Relaxed structures: amorphous SiO2/HfO2 with an oxide layer of 50% Ho and 50% Tc

Each slab has the added oxide between SiO2 below and HfO2 above. Learned potentials melted, quenched and relaxed it. DFT then relaxed only its middle, for up to 12 steps.

A slab (Hf24Ho4O116Si24Tc4), relaxed in r2SCAN:
172
Lattice="10.5 0 0 0 10.5 0 0 0 31" pbc="T T F"
O 7.487 4.775 5.338
O 4.785 4.361 5.447
O 6.222 2.207 5.61
O 2.153 3.563 5.807
O 9.976 4.324 5.771
O 9.567 6.902 5.803
Si 6.265 3.812 5.896
O 1.538 8.068 6.023
O 0.274 1.742 6.097
Si 8.825 5.439 6.101
O 9.984 9.557 6.192
O 6.051 10.086 6.17
O 8.296 1.01 6.264
Si 0.625 3.317 6.341
Si 3.409 4.463 6.33
O 2.889 5.972 6.352
O 4.306 8.141 6.427
Si 10.488 8.053 6.541
Si 6.728 1.001 6.594
Si 9.77 0.587 6.685
Si 2.859 7.511 6.792
Si 5.507 8.925 7.173
O 6.395 3.799 7.517
O 8.242 5.737 7.587
O 6.797 7.999 7.611
O 0.604 3.731 7.896
O 3.838 4.085 7.864
O 6.477 1.127 8.222
O 0.049 7.833 8.193
O 9.853 0.628 8.291
Si 7.15 6.618 8.404
O 2.609 7.785 8.375
Si 5.287 4.387 8.526
O 4.895 9.647 8.492
O 5.663 5.964 8.592
Si 1.305 8.328 9.134
O 1.454 9.948 9.229
Si 5.759 0.212 9.324
Si 0.557 3.559 9.544
Si 0.275 0.505 9.592
O 0.825 1.99 9.91
O 5.484 3.656 9.94
O 7.623 6.831 9.913
O 9.556 4.069 9.986
O 6.893 9.945 10.211
O 4.775 1.012 10.324
O 1.559 4.363 10.598
O 1.208 7.702 10.592
O 9.906 10.341 10.766
Si 6.092 3.777 11.424
Si 7.198 6.504 11.444
Si 9.017 4.275 11.515
O 7.656 3.355 11.613
O 6.019 5.386 11.757
Si 6.941 9.526 11.758
Si 4.7 1.145 11.929
O 8.556 5.781 11.967
O 6.708 7.942 12.01
Si 1.315 4.578 12.247
Si 1.197 7.752 12.213
O 5.188 2.693 12.304
O 10.292 3.923 12.447
Si 9.808 10.075 12.378
O 5.781 10.489 12.47
O 3.325 0.644 12.569
O 1.296 6.178 12.614
O 10.36 8.557 12.68
O 8.185 9.979 12.659
O 2.419 8.664 12.794
O 10.416 0.803 13.144
O 2.204 3.731 13.304
Si 2.923 9.933 13.678
Ho 0.907 2.127 14.465
O 3.919 6.148 14.747
O 4.142 9.538 14.664
Ho 6.175 10.499 14.723
O 1.994 0.194 14.755
O 6.268 7.721 14.795
Ho 4.066 3.64 14.946
O 7.432 1.953 14.981
O 9.671 3.724 14.983
O 4.77 1.603 15.079
O 6.259 4.947 15.229
Tc 5.425 6.431 15.527
O 7.927 9.799 15.808
Tc 8.741 2.618 15.919
O 2.517 2.475 15.97
O 9.928 1.399 16.151
Hf 3.47 0.548 16.34
O 10.078 6.136 16.817
O 5.578 9.989 16.832
O 4.171 4.282 16.957
O 5.246 6.849 17.191
O 8.211 3.314 17.348
Tc 7.287 9.639 17.453
O 1.868 0.522 17.614
O 1.113 4.162 17.79
O 7.89 8.106 17.763
O 4.304 1.523 17.993
Hf 2.938 3.14 17.981
O 8.272 0.455 18.051
Tc 0.436 5.776 18.209
O 1.854 6.688 18.241
O 6.385 9.671 19.335
Ho 5.025 5.81 19.352
O 9.995 6.972 19.383
Hf 1.396 0.37 19.519
O 3.324 4.465 19.461
O 9.838 4.588 19.459
O 6.773 4.517 19.626
O 6.776 7.103 19.61
O 10.134 9.745 19.646
O 3.223 9.818 19.635
Hf 4.898 0.664 19.824
O 6.744 1.633 19.792
O 2.557 2.03 19.911
O 10.398 1.786 19.998
Hf 8.591 0.748 20.142
Hf 8.302 5.933 20.067
O 4.672 7.394 20.887
Hf 6.603 3.204 21.143
Hf 10.09 3.445 21.126
O 1.501 7.409 21.11
Hf 10.284 8.384 21.126
Hf 6.549 8.472 21.078
O 4.804 2.123 21.223
Hf 3.24 3.49 21.192
Hf 3.098 8.559 21.216
O 8.451 7.414 21.436
O 8.434 2.227 21.497
O 1.372 4.253 21.623
O 4.934 4.636 21.601
O 4.976 9.899 21.597
O 8.236 9.923 21.568
O 1.385 9.966 21.593
O 8.421 4.69 21.655
O 3.143 3.469 23.276
O 6.645 3.466 23.274
O 10.14 3.468 23.273
O 3.147 8.719 23.28
O 6.641 8.717 23.273
O 10.142 8.717 23.276
O 3.143 0.747 23.472
O 6.641 0.746 23.473
O 10.142 0.744 23.47
O 3.144 5.997 23.47
O 6.643 5.995 23.468
O 10.143 5.996 23.471
Hf 1.392 4.884 23.758
Hf 4.893 4.883 23.756
Hf 8.392 4.883 23.757
Hf 1.392 10.134 23.761
Hf 4.892 10.132 23.762
Hf 8.391 10.133 23.758
Hf 3.143 2.22 24.86
Hf 6.642 2.22 24.861
Hf 10.141 2.221 24.858
Hf 3.145 7.468 24.862
Hf 6.643 7.469 24.858
Hf 10.143 7.469 24.861
O 1.39 3.516 25.232
O 4.894 3.515 25.232
O 8.393 3.517 25.234
O 1.392 8.765 25.236
O 4.896 8.764 25.238
O 8.39 8.766 25.233
O 1.392 1.075 25.285
O 4.891 1.073 25.287
O 8.393 1.074 25.283
O 1.394 6.324 25.285
O 4.894 6.322 25.283
O 8.393 6.324 25.282

A slab (Hf24Ho4O116Si24Tc4), relaxed in r2SCAN:
172
Lattice="10.5 0 0 0 10.5 0 0 0 31" pbc="T T F"
O 8.751 1.072 5.362
O 0.899 1.515 5.479
O 9.747 3.645 5.57
O 7.981 8.925 5.64
O 6.188 0.344 5.84
O 9.071 6.394 5.846
O 3.649 1.097 5.894
Si 9.928 2.061 5.95
Si 7.746 10.481 6.08
O 7.373 4.471 6.219
Si 8.949 4.845 6.351
Si 2.13 1.106 6.478
Si 8.864 7.868 6.521
O 10.311 8.581 6.601
Si 5.07 1.144 6.692
O 5.533 2.681 6.859
O 1.906 10.106 7.054
Si 6.373 3.944 7.369
O 9.815 1.931 7.579
O 2.064 2.247 7.611
O 8.029 0.079 7.685
O 5.334 5.141 7.71
Si 0.784 9.171 7.737
O 9.45 4.824 7.908
O 8.181 7.773 8.006
O 4.922 0.519 8.193
O 1.421 7.861 8.423
Si 9.256 0.728 8.518
O 7.304 3.575 8.663
O 10.433 10.126 8.75
O 3.167 4.187 8.86
Si 4.35 5.271 8.979
Si 2.384 2.801 9.074
O 3.718 6.763 9.058
Si 8.496 4.538 9.199
Si 7.902 7.414 9.524
Si 2.657 7.886 9.483
O 3.278 9.38 9.488
Si 4.093 0.284 9.561
O 7.67 5.842 9.626
O 3.142 1.578 9.819
O 8.855 1.247 9.987
O 1.135 3.234 9.983
O 9.252 7.825 10.319
O 6.637 8.068 10.301
O 5.012 4.92 10.437
O 9.346 4.145 10.501
O 5.085 0.206 10.821
O 2.045 7.562 10.922
Si 0.331 3.993 11.139
Si 9.264 1.012 11.542
O 9.776 9.987 11.734
O 0.955 5.347 11.76
Si 9.315 8.441 11.803
Si 6.496 7.803 11.931
O 0.204 1.667 12.022
Si 5.534 4.84 11.974
O 6.35 3.424 12.178
O 6.368 6.223 12.223
Si 1.409 6.84 12.228
Si 4.771 10.27 12.361
O 8.053 1.466 12.453
O 0.183 3.043 12.483
O 5.354 8.748 12.535
O 0.027 7.729 12.574
O 7.917 8.288 12.562
O 3.251 10.283 12.809
Si 6.718 2.121 13.103
O 4.406 4.836 13.13
O 5.645 0.859 13.237
O 2.229 7.331 13.481
Ho 1.5 9.421 13.567
O 10.038 10.278 14.482
O 1.723 1.78 14.593
O 6.925 2.471 14.645
Si 4.506 4.402 14.717
O 4.28 2.745 14.774
O 3.005 4.667 15.367
O 8.598 8.141 15.386
O 5.794 4.836 15.529
Tc 2.437 2.85 15.687
O 1.93 9.294 15.666
O 7.416 0.035 15.755
Tc 9.113 0.375 15.833
Ho 5.386 1.198 15.871
O 9.242 2.086 15.855
Ho 7.503 3.676 16.396
O 8.733 5.453 16.36
O 4.617 9.588 16.35
O 1.084 3.594 16.537
Tc 8.235 7.21 16.732
O 3.259 1.917 16.961
Tc 3.057 9.109 16.974
O 9.75 10.306 17.285
O 6.253 2.258 17.503
O 6.721 7.424 17.6
O 2.889 7.506 17.61
Ho 10.483 4.96 17.788
O 9.779 7.214 17.769
O 2.586 10.196 18.139
O 8.972 3.492 18.297
O 4.382 3.421 19.449
O 1.062 3.512 19.363
O 4.446 0.919 19.494
Hf 6.056 2.126 19.538
O 0.963 6.113 19.48
O 4.527 8.68 19.453
O 8.02 8.766 19.527
O 0.949 1.017 19.555
O 7.983 1.2 19.566
O 4.526 6.208 19.582
O 8.056 6.19 19.565
O 1.015 8.627 19.608
Hf 9.796 2.233 19.708
Hf 2.727 2.25 19.825
Hf 6.269 7.538 19.786
Hf 2.794 7.52 19.878
Hf 9.741 7.621 19.879
O 6.477 3.746 20.74
Hf 1.027 4.838 21.043
Hf 4.544 4.815 20.96
Hf 0.994 10.115 21.045
Hf 4.528 10.081 21.033
Hf 7.986 10.206 21.018
O 9.665 3.749 21.063
Hf 8.027 4.977 21.101
O 2.733 3.7 21.283
O 2.791 8.974 21.305
O 6.261 8.971 21.267
O 9.729 9.057 21.333
O 6.192 1.017 21.434
O 2.745 1.018 21.467
O 9.739 1.049 21.489
O 2.717 6.226 21.463
O 6.266 6.234 21.49
O 9.801 6.289 21.512
O 1.004 5.124 23.161
O 4.496 5.116 23.158
O 7.997 5.118 23.156
O 0.996 10.373 23.155
O 4.498 10.368 23.153
O 8.002 10.367 23.154
O 0.999 2.401 23.347
O 8.001 2.394 23.349
O 1.001 7.649 23.349
O 4.499 2.394 23.35
O 4.499 7.643 23.352
O 8.001 7.644 23.35
Hf 2.747 1.283 23.636
Hf 6.248 1.281 23.637
Hf 9.751 1.281 23.639
Hf 2.749 6.531 23.644
Hf 6.249 6.53 23.641
Hf 9.751 6.532 23.64
Hf 1 3.867 24.741
Hf 4.498 3.866 24.741
Hf 8 3.865 24.739
Hf 1 9.119 24.74
Hf 4.5 9.117 24.738
Hf 8.001 9.117 24.739
O 2.749 5.16 25.12
O 6.248 5.159 25.114
O 9.747 5.159 25.111
O 2.748 10.412 25.108
O 6.249 10.409 25.11
O 9.748 10.41 25.114
O 2.747 2.717 25.165
O 6.25 2.717 25.164
O 9.751 2.718 25.167
O 2.749 7.971 25.168
O 6.25 7.968 25.164
O 9.751 7.968 25.167

A slab (Hf24Ho4O116Si24Tc4), relaxed in r2SCAN:
172
Lattice="10.5 0 0 0 10.5 0 0 0 32" pbc="T T F"
O 8.5 3.417 5.462
O 6.526 1.433 5.98
Si 7.221 2.867 6.381
O 3.839 0.305 6.549
O 5.876 3.805 6.594
Si 5.399 0.698 6.946
Si 9.366 3.855 6.851
O 9.153 5.465 7.003
O 0.466 3.497 7.071
O 6.089 9.77 7.214
O 1.533 9.385 7.401
Si 2.679 0.043 7.697
O 8.234 2.994 7.733
O 3.312 3.668 7.694
O 7.688 7.738 7.792
O 1.906 1.447 7.929
Si 4.943 3.433 7.905
Si 1.785 3.06 7.996
O 5.182 1.82 8.136
Si 8.811 6.591 8.124
O 10.291 7.312 8.316
Si 6.584 8.789 8.381
Si 1.046 8.331 8.579
O 2.461 7.602 9.023
O 5.242 8.067 9.004
O 3.459 9.999 9.043
O 5.672 4.279 9.084
O 8.081 5.749 9.322
O 7.314 9.8 9.43
O 1.367 3.552 9.492
Si 3.756 8.474 9.575
O 0.505 9.265 9.793
Si 6.85 4.91 9.989
O 7.465 3.73 10.877
Si 1.473 4.046 11.044
O 6.113 5.951 10.972
Si 7.532 10.169 10.975
O 7.905 1.206 11.179
O 3.946 8.35 11.17
Si 10.422 9.406 11.315
O 0.413 5.177 11.386
O 8.79 9.236 11.433
O 2.991 4.497 11.571
O 6.067 9.996 11.7
O 0.212 0.424 11.787
Si 7.628 2.571 11.994
O 1.204 2.792 12.04
Si 5.1 8.828 12.231
O 0.65 8.381 12.307
Si 6.221 6.175 12.568
Si 1.107 1.358 12.715
O 6.221 2.326 12.84
O 6.129 7.758 12.8
O 2.595 0.725 12.877
O 8.85 3.021 12.896
Ho 9.513 5.029 12.975
Si 3.571 4.656 13.075
O 4.838 5.612 13.186
O 7.537 5.627 13.196
O 4.106 9.143 13.471
O 3.968 3.286 13.843
Ho 1.848 7.897 13.869
O 2.444 5.431 14.004
Si 5.234 2.312 14.112
Si 3.332 10.452 14.099
O 0.529 1.467 14.24
O 4.551 0.91 14.596
O 0.192 4.015 14.653
O 0.362 6.533 14.713
O 2.294 9.671 15.027
Si 1.215 5.233 15.125
Si 10.373 2.502 15.259
O 8.792 2.202 15.406
O 6.152 2.702 15.424
Si 7.416 2.019 16.146
O 7.103 0.334 16.17
O 7.309 6.987 16.323
O 1.811 4.956 16.558
O 0.426 2.551 16.76
O 5.802 4.949 17.437
O 8.638 4.891 17.371
O 1.021 7.646 17.502
O 5.693 8.79 17.502
Tc 7.232 5.899 17.568
O 7.438 2.325 17.733
Tc 6.344 10.297 17.73
Hf 1.641 3.593 18.041
O 5.07 0.876 18.136
O 3.468 3.211 18.382
O 3.133 9.07 18.455
Tc 1.57 8.553 18.791
Ho 5.516 3.032 18.868
Ho 9.144 3.324 18.997
O 7.276 6.84 19.039
O 0.484 9.902 18.952
O 7.467 10.26 19.036
O 0.523 4.844 19.192
O 0.538 2.171 19.265
O 3.656 6.295 19.554
O 7.184 4.285 19.718
O 1.485 7.526 20.276
Hf 0.513 0.839 20.671
O 5.694 1.784 20.712
O 8.916 1.846 20.694
O 4.91 4.215 20.754
O 9.278 6.959 20.815
O 2.494 1.916 20.926
O 9.292 4.425 21.029
Hf 7.64 5.787 21.017
O 5.659 9.693 21.009
O 2.236 9.956 20.96
Hf 0.391 5.7 21.058
Tc 4.004 5.731 21.076
O 9.247 9.896 21.089
Hf 7.462 0.434 21.241
O 2.331 4.854 21.196
O 5.694 6.554 21.239
Hf 3.982 0.547 21.371
O 3.644 7.128 22.259
O 0.43 1.974 22.405
Hf 9.296 8.373 22.403
Hf 2.031 8.551 22.442
Hf 9.178 3.019 22.466
Hf 5.707 3.095 22.468
Hf 2.24 3.172 22.476
Hf 5.763 8.308 22.466
O 0.549 7.182 22.593
O 7.538 7.281 22.583
O 7.401 1.89 22.713
O 4.067 1.892 22.848
O 7.334 4.482 22.756
O 0.475 4.446 22.879
O 3.937 9.641 22.916
O 7.385 9.717 22.904
O 4.032 4.484 22.956
O 0.47 9.711 22.963
O 2.201 3.306 24.57
O 5.698 3.31 24.573
O 9.204 3.313 24.569
O 2.203 8.558 24.561
O 5.702 8.561 24.566
O 9.202 8.563 24.57
O 2.204 0.584 24.764
O 5.704 0.589 24.759
O 9.204 0.59 24.756
O 2.202 5.832 24.757
O 5.704 5.836 24.76
O 9.201 5.84 24.767
Hf 0.453 9.972 25.048
Hf 3.954 9.971 25.048
Hf 7.454 9.972 25.048
Hf 0.449 4.721 25.052
Hf 3.952 4.717 25.051
Hf 7.453 4.724 25.054
Hf 2.204 7.305 26.145
Hf 5.704 7.308 26.149
Hf 2.203 2.055 26.154
Hf 5.704 2.054 26.154
Hf 9.204 2.057 26.15
Hf 9.203 7.31 26.154
O 0.449 3.349 26.526
O 3.948 3.35 26.53
O 7.455 3.348 26.524
O 0.455 8.6 26.52
O 3.952 8.6 26.519
O 7.452 8.602 26.522
O 0.452 0.906 26.577
O 3.956 0.908 26.575
O 7.454 0.907 26.576
O 0.455 6.159 26.578
O 3.953 6.159 26.572
O 7.451 6.16 26.583

A slab (Hf24Ho4O116Si24Tc4), relaxed in r2SCAN:
172
Lattice="10.5 0 0 0 10.5 0 0 0 31" pbc="T T F"
O 1.021 2.878 5.425
O 8.848 3.365 5.405
O 9.662 0.844 5.555
O 3.728 3.622 5.59
O 1.872 5.429 5.612
O 8.555 5.945 5.634
O 8.934 8.699 5.552
O 5.6 1.878 5.893
Si 10.038 2.383 5.945
O 6.349 4.383 5.886
Si 2.183 3.877 6.02
Si 7.954 4.515 6.151
O 3.03 7.819 6.239
Si 5.149 3.364 6.338
Si 8.817 10.15 6.287
Si 9.135 7.288 6.354
O 4.617 9.996 6.407
O 7.244 10.468 6.404
O 0.26 7.228 6.531
Si 1.817 6.752 6.567
Si 5.798 0.552 6.783
Si 4.233 8.568 7.074
O 5.679 7.827 7.269
O 10.024 2.492 7.572
O 2.139 3.711 7.641
O 8.223 7.359 7.712
O 8.171 4.303 7.766
O 9.385 9.998 7.788
O 4.959 3.397 7.966
O 2.187 6.271 8.078
O 5.723 0.973 8.365
Si 6.803 7.678 8.438
Si 9.48 3.697 8.514
O 0.044 4.913 8.617
O 3.749 8.803 8.588
O 1.15 9.013 8.585
Si 1.66 4.864 8.673
Si 10.202 9.527 9.069
Si 5.299 2.314 9.169
O 6.281 6.484 9.401
Si 2.462 8.748 9.507
O 7.063 8.94 9.482
O 6.597 2.731 10.044
O 9.007 3.447 10.039
O 9.503 8.34 9.956
O 10.348 0.28 10.107
O 4.11 2.049 10.237
O 2.088 4.556 10.18
O 2.51 7.404 10.412
O 2.585 9.978 10.516
Si 8.111 8.699 10.746
Si 7.633 3.588 10.899
Si 6.29 6.428 11.022
O 6.849 4.945 11.36
O 7.4 7.498 11.58
Si 10.083 0.125 11.713
O 4.821 6.687 11.651
Si 1.903 4.423 11.791
Si 3.237 7.095 11.835
O 8.597 9.886 11.767
Si 3.936 2.059 11.884
Si 2.442 9.892 12.121
O 2.845 3.214 12.244
O 0.364 4.094 12.233
O 10.113 1.55 12.431
O 8.213 3.227 12.415
O 2.433 5.822 12.444
O 0.828 9.832 12.421
O 3.242 0.721 12.55
O 5.334 2.347 12.576
O 3.11 8.496 12.665
Si 9.817 3.049 12.927
Ho 6.416 3.446 14.001
O 6.58 5.666 14.435
O 9.744 3.244 14.507
O 4.238 3.695 14.839
O 0.93 7.77 14.839
O 9.18 9.32 14.769
O 4.324 0.927 15.142
O 4.303 7.004 15.112
O 1.799 2.178 15.178
Tc 3.497 2.306 15.581
Tc 5.798 6.552 15.712
O 6.723 2.64 15.844
Tc 10.262 8.527 15.774
O 6.795 7.906 16.071
Hf 0.024 2.83 16.366
O 3.159 9.264 16.584
O 9.313 1.236 16.788
O 9.373 7.376 16.777
O 0.476 9.685 16.875
O 5.693 5.395 17.029
O 1.173 4.358 17.053
O 3.559 2.465 17.28
Hf 7.589 2.134 17.49
O 9.175 3.75 17.68
O 1.685 7.399 17.72
O 4.852 7.695 17.74
O 1.078 1.868 17.919
Tc 3.139 8.321 17.97
O 6.877 0.383 18.105
Ho 10.441 5.841 18.108
Ho 7.131 8.719 18.352
Hf 10.312 0.405 18.535
Hf 2.098 3.517 18.779
O 4.074 4.116 19.093
Hf 5.07 5.863 19.072
O 9.147 9.262 19.225
O 2.981 9.491 19.224
O 8.912 1.531 19.317
O 6.973 2.923 19.341
O 6.791 6.851 19.421
O 1.456 5.29 19.514
O 3.472 6.867 19.58
O 8.986 5.533 19.695
Hf 8.941 3.525 19.948
Hf 7.066 0.772 20.24
O 2.844 2.259 20.168
O 6.197 9.46 20.152
O 0.397 3.106 20.256
O 0.518 0.252 20.516
Hf 4.571 3.249 20.935
O 5.711 5.03 20.856
O 5.378 1.402 21.02
O 0.623 7.649 21.024
Hf 7.576 6.01 21.115
Hf 2.121 6.338 21.161
Hf 9.79 9.133 21.238
Ho 4.295 9.616 21.214
Hf 1.401 1.826 21.471
O 8.404 0.357 21.676
O 8.25 4.16 21.707
O 8.354 7.745 21.737
O 3.01 4.316 21.774
O 3.285 7.772 21.841
O 2.874 0.584 21.902
O 9.823 2.447 23.398
O 4.575 2.45 23.417
O 4.573 5.949 23.417
O 9.823 5.942 23.402
O 4.576 9.444 23.416
O 9.823 9.448 23.4
O 2.047 2.446 23.605
O 7.294 2.443 23.601
O 2.049 5.943 23.607
O 7.294 5.945 23.595
O 2.05 9.448 23.606
O 7.295 9.443 23.592
Hf 3.164 0.697 23.899
Hf 8.412 0.694 23.878
Hf 3.165 4.194 23.903
Hf 8.412 4.195 23.88
Hf 3.166 7.696 23.9
Hf 8.414 7.694 23.879
Hf 0.571 2.444 24.988
Hf 5.83 2.442 24.999
Hf 0.575 5.941 24.989
Hf 5.831 5.944 24.996
Hf 0.575 9.445 24.987
Hf 5.832 9.441 24.994
O 1.72 0.694 25.42
O 4.535 0.697 25.371
O 6.978 0.688 25.413
O 9.779 0.7 25.353
O 1.723 4.191 25.424
O 4.536 4.198 25.376
O 6.979 4.195 25.412
O 9.78 4.194 25.355
O 1.721 7.694 25.416
O 4.535 7.695 25.376
O 6.979 7.694 25.41
O 9.782 7.695 25.354

A slab (Hf24Ho4O116Si24Tc4), relaxed in r2SCAN:
172
Lattice="10.5 0 0 0 10.5 0 0 0 31" pbc="T T F"
O 0.058 4.29 5.195
O 0.013 8.662 5.187
O 9.067 2.102 5.304
O 8.322 10.027 5.266
O 1.52 6.485 5.438
O 8.272 7.332 5.461
O 2.578 8.879 5.527
O 6.614 1.457 5.585
O 2.605 4.09 5.56
O 8.034 4.657 5.657
Si 9.034 8.709 5.837
Si 8.101 0.973 5.94
Si 9.26 3.594 5.864
Si 1.323 4.971 5.935
Si 1.286 8.006 5.915
O 4.25 2.17 6.044
O 4.821 10.1 5.95
O 4.728 7.453 6.081
Si 5.319 1.043 6.44
O 4.949 4.838 6.383
Si 3.943 8.838 6.377
Si 3.852 3.66 6.473
Si 8.076 6.075 6.464
Si 5.199 6.271 7.087
O 6.773 6.34 7.348
O 9.481 3.463 7.481
O 9.29 6.03 7.546
O 1.049 8.034 7.528
O 9.126 8.83 7.461
O 8.233 0.871 7.563
O 1.112 4.947 7.563
O 5.707 0.946 8.03
O 3.523 3.583 8.033
O 3.565 8.89 7.956
Si 10.117 4.784 8.185
O 4.507 6.543 8.534
Si 10.39 8.672 8.464
Si 7.152 0.854 8.782
O 1.491 1.993 8.809
O 0.363 10.101 9.057
Si 2.755 2.937 9.245
Si 3.837 7.882 9.191
O 7.367 2.147 9.743
O 10.056 7.715 9.714
Si 0.703 0.976 9.811
O 10.03 4.688 9.764
O 7.353 10.062 9.781
O 3.745 2.006 10.142
O 2.594 7.372 10.105
O 2.27 4.144 10.205
O 4.707 8.822 10.187
O 9.868 1.679 10.352
Si 8.431 2.076 10.975
O 1.675 0.734 11.099
Si 9.691 4.671 11.346
Si 9.869 7.647 11.319
Si 7.575 9.857 11.409
Si 3.082 1.45 11.524
O 8.553 3.549 11.645
O 9.249 6.189 11.728
Si 2.41 7.259 11.725
O 8.811 8.825 11.722
Si 4.626 9.292 11.741
Si 2.104 4.229 11.808
O 7.967 0.854 11.958
O 0.861 7.735 12.018
O 4.061 0.294 12.091
O 6.213 9.323 12.143
O 0.521 4.231 12.162
O 2.65 5.714 12.244
O 2.784 2.836 12.407
O 3.561 8.218 12.41
O 1.47 0.264 14.027
O 6.641 4.832 14.395
O 9.932 1.964 14.648
O 6.992 7.423 14.958
Tc 0.555 0.899 15.281
O 9.168 5.663 15.286
Tc 7.435 5.875 15.411
O 10.245 10.096 16.114
O 1.634 1.757 16.386
O 7.071 2.507 16.354
O 6.9 5.481 17.073
Ho 0.022 6.322 17.057
O 2.101 5.611 17.157
O 8.764 7.564 17.374
Tc 7.755 2.067 17.811
O 9.425 2.369 17.768
O 4.295 4.257 17.973
O 7.557 0.325 18.11
O 4.059 0.869 18.23
Ho 9.636 9.392 18.229
O 9.505 5.019 18.292
Hf 2.311 1.569 18.404
Tc 3.021 5.169 18.568
Hf 7.871 6.344 18.717
O 0.47 7.725 18.728
O 0.821 0.255 18.774
O 3.731 6.774 18.829
O 1.929 3.619 18.956
O 6.596 7.936 18.988
O 6.957 2.86 19.155
Ho 5.61 0.26 19.607
Ho 10.341 4.151 20.216
O 6.561 5.524 20.155
O 1.536 5.795 20.294
Hf 5.25 7.29 20.3
O 2.363 1.407 20.408
O 9.564 9.203 20.423
O 3.938 4.966 20.451
O 9.168 6.224 20.479
O 9.932 1.96 20.579
O 4.56 9.181 20.561
O 4.949 2.042 20.752
Hf 0.357 7.488 20.808
Hf 0.599 0.336 20.903
Hf 5.548 3.906 20.907
O 7.348 0.318 21.135
O 1.67 9.059 21.151
O 8.428 3.847 21.529
O 6.847 7.633 21.646
Hf 8.454 1.837 21.982
O 3.932 7.13 21.957
Hf 3.28 1.889 22.095
Hf 2.613 5.439 22.125
Hf 8.168 9.131 22.075
Hf 7.951 5.862 22.18
Hf 3.354 9.01 22.28
O 1.053 4.094 22.444
O 3.892 3.733 22.542
O 9.627 0.096 22.564
O 1.478 1.115 22.634
O 9.36 7.563 22.59
O 4.325 0.34 22.655
O 6.255 4.5 22.676
O 1.286 6.844 22.774
O 7.051 1.623 23.561
O 9.555 2.218 23.757
O 9.274 5.303 23.85
O 2.064 9.501 23.838
O 7.096 6.439 23.971
O 7.268 9.27 24.027
O 3.679 5.653 24.087
O 4.583 9.027 24.168
Hf 0.186 3.822 24.333
Hf 5.612 0.373 24.436
Hf 0.472 0.477 24.368
Hf 5.17 4.135 24.354
O 4.476 2.213 24.509
Hf 0.078 7.084 24.59
O 10.12 9.053 24.705
O 1.499 2.373 24.86
Hf 5.75 7.556 25.116
Hf 8.17 2.058 25.279
O 1.114 5.279 25.339
O 6.803 3.553 25.4
Hf 7.959 5.366 25.496
Hf 2.958 9.193 25.571
Hf 8.343 9.337 25.737
O 5.681 5.629 25.802
O 1.662 7.606 25.797
O 6.992 0.514 25.944
O 9.491 0.608 25.889
Hf 3.085 1.963 25.942
O 9.266 3.746 25.921
Hf 2.968 5.866 25.902
O 9.042 7.026 25.982
O 1.763 0.255 26.101
O 4.276 0.274 26.062
O 4.047 7.579 26.335
O 3.416 3.913 26.416
O 6.809 8.315 26.509
